Relaxed point defects in CaNd2Os3Si9 (Fmm2)

Each is one defect in a periodic cell, named by the atoms that it adds and removes. Nearby atoms may have rearranged, and its site needn't be the most stable one. Unless it was free, the lattice is the bulk crystal's, which may come from another functional.

One Nd vacancy (Ca4Nd7Os12Si36), relaxed in r2SCAN:
59
Lattice="0 0 9.9468 -8.9704 0 -4.9734 0 -11.9583 0" pbc="T T T"
Ca -8.967 -5.979 -4.967
Ca -8.941 0 -4.94
Si -7.437 -10.446 -2.413
Si -4.51 -10.446 -2.405
Si -7.463 -7.481 -2.399
Si -4.462 -7.465 -2.44
Si -7.463 -4.477 -2.399
Si -4.462 -4.494 -2.44
Si -7.437 -1.513 -2.413
Si -4.51 -1.512 -2.405
Si -2.969 -5.979 -0.874
Si -6.004 -8.979 -0.846
Si -6.004 -2.979 -0.846
Si -2.967 0 -0.774
Nd -5.998 -5.979 -0.066
Nd -6.004 0 -0.057
Nd -2.989 -8.968 -0.043
Nd -2.989 -2.99 -0.043
Os -5.985 -8.973 1.493
Os -0.002 -8.973 1.525
Os -2.991 -5.979 1.475
Os -5.985 -2.985 1.493
Os -0.002 -2.985 1.525
Os -2.984 0 1.547
Si -4.495 -7.46 2.542
Si -4.495 -4.498 2.542
Si -7.461 -10.489 2.566
Si -4.492 -10.463 2.594
Si -1.494 -10.463 2.625
Si -7.467 -7.473 2.576
Si -1.519 -7.479 2.576
Si -7.467 -4.485 2.576
Si -1.519 -4.479 2.576
Si -7.461 -1.469 2.566
Si -4.492 -1.495 2.594
Si -1.494 -1.496 2.625
Si -2.964 -9.064 4.141
Si -6.012 -5.979 4.126
Si -2.964 -2.894 4.141
Si -5.904 0 4.122
Si -0.01 -5.979 4.155
Si -0.093 0 4.165
Nd -5.971 -8.976 4.908
Nd -2.989 -5.979 4.883
Nd -5.971 -2.982 4.908
Ca -0.012 -8.977 4.992
Ca -0.012 -2.981 4.992
Os -2.989 -8.994 6.479
Os -5.979 -5.979 6.468
Os -0.005 -5.979 6.499
Os -2.989 -2.965 6.479
Os -5.967 0 6.468
Os -0.024 0 6.505
Si -1.523 -7.468 7.532
Si -1.523 -4.49 7.532
Si -1.505 -10.471 7.586
Si -1.505 -1.488 7.586
Si -0.005 -8.998 9.131
Si -0.005 -2.961 9.131
